Relaxed structures from a DFT study of interstitial F in amorphous In-Zn oxide (In:Zn = 2:1)

They can include metastable forms and reference structures, such as a clean host or a free molecule. Learned potentials proposed many of the starting structures, and made any amorphous part.

A periodic cell (FIn48O96Zn24, charge -1), relaxed in r2SCAN:
169
Lattice="13.0111 0 0 0 13.0111 0 0 0 13.0111" pbc="T T T"
O 4.904 6.232 0.124
Zn 11.577 11.878 0.051
O 7.976 2.7 0.248
O 8.178 6.528 0.217
In 12.056 8.117 0.222
In 1.748 9.65 0.156
Zn 1.622 6.38 0.335
O 5.616 8.936 0.333
O 4.152 3.555 0.46
In 11.924 4.047 0.536
O 11.096 1.988 0.666
In 1.976 12.783 0.745
In 2.073 3.063 0.857
Zn 6.017 2.941 1.011
O 12.696 6.018 0.968
O 6.624 11.367 1.029
O 2.671 8 1.112
Zn 6.695 0.215 1.302
O 9.927 4.512 1.339
In 6.431 7.147 1.349
O 3.058 11.095 1.308
O 0.003 12.6 1.324
Zn 4.938 10.435 1.374
O 0.29 9.391 1.63
O 10.632 11.076 1.565
O 10.682 8.038 1.731
In 9.215 9.533 1.673
O 6.418 4.797 1.784
O 2.21 5.059 1.794
In 9.317 2.454 1.863
In 9.481 6.407 1.98
O 2.357 1.365 2.09
O 0.213 3.263 2.112
In 4.261 5.24 2.054
O 8.34 0.619 2.335
In 12.399 1.332 2.468
O 5.866 1.57 2.598
O 8.005 7.865 2.631
Zn 1.532 8.244 2.723
Zn 0.431 5.248 2.755
In 12.358 10.915 2.794
O 4.988 7.039 2.896
Zn 9.573 12.277 2.866
O 5.006 10.25 3.293
Zn 2.965 11.151 3.311
In 3.956 1.822 3.352
O 10.727 2.315 3.502
O 8.884 10.539 3.51
O 8.255 3.364 3.636
O 11.336 12.635 3.606
Zn 6.625 4.537 3.668
O 4.622 3.923 3.832
O 0.797 6.89 3.895
In 6.936 10.413 3.925
O 1.035 11.675 3.891
O 9.903 6.109 4.023
O 2.51 9.324 3.992
In 7.362 1.46 4.202
O 3.665 12.859 4.194
In 4.487 8.461 4.335
O 12.07 9.273 4.293
O 12.236 4.809 4.434
In 10.185 4.064 4.535
O 12.988 1.476 4.636
In 11.737 7.099 4.684
Zn 8.227 7.327 4.657
O 2.566 2.386 4.834
O 8.934 0.481 5.129
O 7.051 5.735 5.146
O 6.566 12.141 5.097
In 1.727 0.398 5.182
In 10.937 0.945 5.174
In 0.687 3.408 5.173
O 6.837 8.665 5.15
In 1.02 10.162 5.377
Zn 10.676 9.766 5.564
O 6.407 2.493 5.808
In 1.845 6.745 5.785
O 3.927 7.125 5.826
In 4.562 11.896 5.845
In 3.961 3.776 5.889
O 9.898 7.937 5.898
O 2.033 4.744 6.137
O 4.59 9.856 6.107
O 2.378 11.639 6.239
O 9.495 3.381 6.42
In 7.543 4.211 6.531
In 8.143 12.162 6.533
Zn 5.755 6.59 6.614
O 12.714 6.889 6.63
O 1.652 8.649 6.647
O 9.802 11.001 6.675
O 12.4 10.197 6.782
O 12.581 3.349 6.946
Zn 6.337 9.345 6.894
O 1.482 1.029 7.218
O 11.043 0.658 7.251
O 5.161 4.867 7.275
O 4.059 2.376 7.416
In 3.494 8.74 7.619
Zn 0.011 8.593 7.74
O 4.953 12.732 7.697
In 5.962 1.734 7.804
In 12.521 5.171 7.776
O 7.671 6.1 7.757
In 9.425 7.194 7.769
O 7.179 10.708 7.916
In 11.401 11.644 7.87
O 7.832 0.562 8.017
O 5.454 8.055 8.062
In 12.744 1.647 8.198
In 2.289 12.276 8.223
In 9.392 2.061 8.307
O 10.64 5.69 8.449
O 7.52 3.256 8.491
O 2.641 6.898 8.576
Zn 3.917 5.394 8.718
Zn 2.842 2.206 8.804
O 2.983 10.393 8.83
O 0.219 12.28 8.852
In 6.191 12.094 9.264
O 11.167 2.395 9.408
O 9.521 8.511 9.402
Zn 8.135 9.826 9.354
In 7.084 5.064 9.525
O 1.045 2.49 9.622
O 0.023 8.913 9.604
O 0.062 5.612 9.799
O 10.778 11.172 9.801
O 2.847 0.448 9.866
O 5.825 1.119 9.955
O 3.434 3.867 9.988
Zn 5.311 7.925 10.026
O 5.3 5.987 10.085
In 1.629 7.478 10.313
Zn 11.195 9.113 10.402
O 9.05 1.303 10.527
In 10.959 5.609 10.485
O 7.754 11.428 10.538
O 6.949 8.744 10.646
In 12.978 11.254 10.628
Zn 9.43 12.333 10.564
In 1.428 4.245 10.676
O 8.735 5.756 10.671
Zn 3.418 10.474 10.675
Zn 1.193 1.083 10.997
O 3.576 8.525 10.956
O 5.038 11.494 11.076
In 7.226 1.885 11.347
O 6.65 3.939 11.334
In 4.32 0.524 11.39
O 12.504 0.254 11.499
In 10.965 1.79 11.481
In 8.666 7.749 11.5
O 2.447 5.814 11.644
O 10.845 7.429 11.576
In 4.52 4.764 11.681
O 10.64 4.006 11.771
O 1.83 11.195 11.771
O 11.967 10.143 12.1
O 0.843 7.983 12.172
In 6.793 10.363 12.161
O 2.577 1.206 12.402
O 0.612 3.373 12.373
F 9.935 12.771 12.425
In 8.509 4.58 12.511
Zn 4.065 7.883 12.715
O 8.642 9.459 12.715
O 5.834 1.117 12.759

A periodic cell (FIn48O96Zn24, charge -1), relaxed in HSE06:
169
Lattice="13.0111 0 0 0 13.0111 0 0 0 13.0111" pbc="T T T"
O 4.897 6.237 0.129
Zn 11.568 11.849 0.097
O 8.17 6.513 0.223
In 12.055 8.096 0.222
In 1.707 9.662 0.152
O 7.976 2.73 0.25
Zn 1.625 6.381 0.333
O 4.143 3.578 0.437
O 5.628 8.932 0.355
In 11.944 4.032 0.514
O 11.087 1.997 0.651
In 1.982 12.802 0.772
In 2.09 3.073 0.86
O 6.542 11.424 0.938
Zn 6.004 2.957 1.004
O 12.701 5.997 0.954
O 2.642 8.024 1.101
Zn 6.694 0.248 1.289
O 9.945 4.516 1.315
O 3.024 11.1 1.313
O 0.01 12.616 1.335
In 6.425 7.134 1.357
Zn 4.925 10.447 1.372
O 0.263 9.401 1.628
O 10.638 11.034 1.595
O 10.669 8.009 1.703
In 9.214 9.498 1.675
In 9.324 2.471 1.847
O 6.385 4.804 1.807
O 2.217 5.053 1.801
In 9.481 6.384 1.985
O 2.413 1.389 2.074
O 0.216 3.237 2.079
In 4.257 5.242 2.059
O 8.346 0.645 2.318
In 12.379 1.338 2.465
O 5.87 1.58 2.622
O 8.014 7.813 2.639
Zn 0.425 5.233 2.744
Zn 1.51 8.261 2.719
In 12.351 10.909 2.822
Zn 9.551 12.267 2.846
O 4.969 7.044 2.891
O 5.005 10.234 3.286
Zn 2.954 11.152 3.318
In 3.965 1.812 3.381
O 8.798 10.546 3.43
O 10.719 2.31 3.501
O 8.276 3.388 3.617
O 11.321 12.641 3.579
Zn 6.611 4.528 3.685
O 4.607 3.911 3.848
O 0.783 6.89 3.885
O 1.013 11.668 3.92
O 9.948 6.099 4.019
O 2.494 9.329 3.993
In 6.905 10.387 3.981
In 7.397 1.502 4.185
O 3.657 12.851 4.216
In 4.457 8.465 4.321
O 12.067 9.261 4.312
O 12.26 4.772 4.421
In 10.203 4.058 4.533
O 12.987 1.471 4.629
In 11.749 7.089 4.684
Zn 8.229 7.317 4.665
O 2.563 2.366 4.851
O 8.923 0.481 5.116
O 6.562 12.09 5.141
In 1.718 0.395 5.197
In 10.932 0.918 5.153
In 0.69 3.392 5.189
O 7.064 5.726 5.158
O 6.834 8.65 5.178
In 1.024 10.163 5.395
Zn 10.699 9.727 5.631
O 6.455 2.497 5.811
In 1.84 6.738 5.752
O 3.908 7.139 5.806
In 3.951 3.775 5.895
O 9.895 7.914 5.926
In 4.553 11.897 5.867
O 2.045 4.748 6.092
O 4.574 9.859 6.097
O 2.37 11.647 6.254
O 9.503 3.408 6.415
In 7.552 4.221 6.543
In 8.145 12.173 6.537
Zn 5.74 6.596 6.593
O 12.721 6.863 6.61
O 1.651 8.63 6.627
O 9.823 11.045 6.647
O 12.408 10.196 6.802
Zn 6.312 9.367 6.909
O 12.612 3.373 6.967
O 11.085 0.658 7.216
O 1.467 1.013 7.225
O 5.143 4.882 7.255
O 4.09 2.385 7.417
In 3.482 8.733 7.607
Zn 0.023 8.572 7.731
O 5.024 12.746 7.678
In 5.988 1.731 7.794
In 12.513 5.184 7.789
O 7.682 6.089 7.776
In 9.419 7.185 7.793
O 7.196 10.711 7.926
In 11.405 11.657 7.868
O 7.877 0.585 8.004
O 5.436 8.059 8.054
In 12.747 1.666 8.192
In 2.249 12.265 8.238
In 9.395 2.075 8.287
O 7.53 3.265 8.489
O 10.651 5.709 8.469
O 2.648 6.916 8.597
Zn 3.927 5.408 8.721
Zn 2.863 2.202 8.803
O 2.998 10.398 8.802
O 0.211 12.262 8.865
In 6.192 12.087 9.269
O 11.147 2.354 9.39
O 9.526 8.51 9.403
Zn 8.133 9.819 9.373
In 7.1 5.064 9.537
O 1.054 2.5 9.61
O 0.021 8.826 9.592
O 2.864 0.447 9.847
O 0.054 5.581 9.801
O 10.779 11.195 9.791
O 5.849 1.109 9.949
O 3.435 3.884 9.995
Zn 5.307 7.922 10.021
O 5.319 5.981 10.087
In 1.64 7.486 10.328
Zn 11.224 9.104 10.391
In 10.97 5.628 10.496
O 7.744 11.418 10.545
O 9.044 1.308 10.566
Zn 9.412 12.334 10.578
In 1.438 4.25 10.668
O 8.746 5.761 10.681
O 6.954 8.731 10.66
Zn 3.394 10.473 10.659
In 12.937 11.327 10.666
Zn 1.215 1.115 11.001
O 3.579 8.531 10.968
O 5.025 11.496 11.042
In 7.22 1.904 11.345
O 6.664 3.948 11.329
In 4.335 0.513 11.376
O 12.512 0.302 11.493
In 10.954 1.795 11.47
In 8.664 7.745 11.52
O 2.439 5.825 11.634
O 10.836 7.433 11.585
In 4.518 4.786 11.678
O 10.668 4.01 11.754
O 1.805 11.173 11.755
O 11.971 10.153 12.092
O 0.827 7.987 12.176
In 6.783 10.351 12.159
O 2.6 1.161 12.398
O 0.655 3.375 12.368
F 9.953 12.741 12.434
In 8.528 4.583 12.501
O 5.827 1.16 12.741
Zn 4.065 7.9 12.739
O 8.618 9.444 12.736
